Relaxed crystal structures

GeTeSe (P21/m), relaxed in vdW-DF3-opt2:
{"group": "P2_1/m", "cell": {"a": 6.087, "b": 3.917, "c": 6.947, "beta": 104.21}, "sites": [["Ge", "2e", 0.0054, 0.25, 0.2094], ["Te", "2e", 0.6793, 0.25, 0.5193], ["Se", "2e", 0.2504, 0.25, 0.956]]}

Ge2As2Te5 (P-3m1), relaxed in vdW-DF3-opt2:
{"group": "P-3m1", "cell": {"a": 4.144, "c": 16.601}, "sites": [["Te", "1a", 0, 0, 0], ["Ge", "2d", "2/3", "1/3", 0.1068], ["Te", "2d", "1/3", "2/3", 0.2111], ["As", "2c", 0, 0, 0.3223], ["Te", "2d", "2/3", "1/3", 0.416]]}

Bi2Ge2Te5 (P-3m1), relaxed in vdW-DF3-opt2:
{"group": "P-3m1", "cell": {"a": 4.326, "c": 17.269}, "sites": [["Te", "1a", 0, 0, 0], ["Ge", "2d", "2/3", "1/3", 0.0979], ["Te", "2d", "1/3", "2/3", 0.1941], ["Bi", "2c", 0, 0, 0.3162], ["Te", "2d", "2/3", "1/3", 0.4193]]}

Bi2Ge2Te2Se3 (P-3m1), relaxed in vdW-DF3-opt2:
{"group": "P-3m1", "cell": {"a": 4.17, "c": 16.749}, "sites": [["Se", "1a", 0, 0, 0], ["Ge", "2d", "2/3", "1/3", 0.0929], ["Se", "2d", "1/3", "2/3", 0.1843], ["Bi", "2c", 0, 0, 0.3003], ["Te", "2d", "2/3", "1/3", 0.4108]]}

Ge2Sb2Te2Se3 (P-3m1), relaxed in vdW-DF3-opt2:
{"group": "P-3m1", "cell": {"a": 4.116, "c": 16.516}, "sites": [["Se", "1a", 0, 0, 0], ["Ge", "2d", "2/3", "1/3", 0.0954], ["Se", "2d", "1/3", "2/3", 0.1891], ["Sb", "2c", 0, 0, 0.3017], ["Te", "2d", "2/3", "1/3", 0.4105]]}

GeTe2 (Pa-3), relaxed in vdW-DF3-opt2:
{"group": "Pa-3", "cell": {"a": 7.172}, "sites": [["Ge", "4a", 0, 0, 0], ["Te", "8c", 0.3867, 0.3867, 0.3867]]}

Ge2As2Te5 (P-3m1), relaxed in vdW-DF3-opt2:
{"group": "P-3m1", "cell": {"a": 4.125, "c": 17.013}, "sites": [["Te", "1a", 0, 0, 0], ["As", "2d", "2/3", "1/3", 0.1068], ["Te", "2d", "1/3", "2/3", 0.2001], ["Ge", "2c", 0, 0, 0.3267], ["Te", "2d", "2/3", "1/3", 0.4138]]}

Ge2Sb2Te2Se3 (P3m1), relaxed in vdW-DF3-opt2:
{"group": "P3m1", "cell": {"a": 4.107, "c": 16.665}, "sites": [["Te", "1a", 0, 0, 0], ["Sb", "1b", "1/3", "2/3", 0.1064], ["Se", "1c", "2/3", "1/3", 0.2245], ["Sb", "1a", 0, 0, 0.33], ["Te", "1b", "1/3", "2/3", 0.4416], ["Ge", "1c", "2/3", "1/3", 0.5709], ["Se", "1a", 0, 0, 0.6475], ["Ge", "1b", "1/3", "2/3", 0.7707], ["Se", "1c", "2/3", "1/3", 0.8464]]}

Ge2Sb2Te2Se3 (C2/m), relaxed in vdW-DF3-opt2:
{"group": "C2/m", "cell": {"a": 14.477, "b": 4.111, "c": 16.623, "beta": 93.77}, "sites": [["Te", "4i", 0.688, 0, 0.5783], ["Sb", "4i", 0.6226, 0.5, 0.6843], ["Se", "4i", 0.5172, 0, 0.8035], ["Ge", "4i", 0.4464, 0.5, 0.8991], ["Se", "4i", 0.3634, 0, 1.0004], ["Ge", "4i", 0.2844, 0.5, 0.0897], ["Se", "4i", 0.2054, 0, 0.1855], ["Sb", "4i", 0.1327, 0.5, 0.296], ["Te", "4i", 0.0547, 0, 0.4017]]}
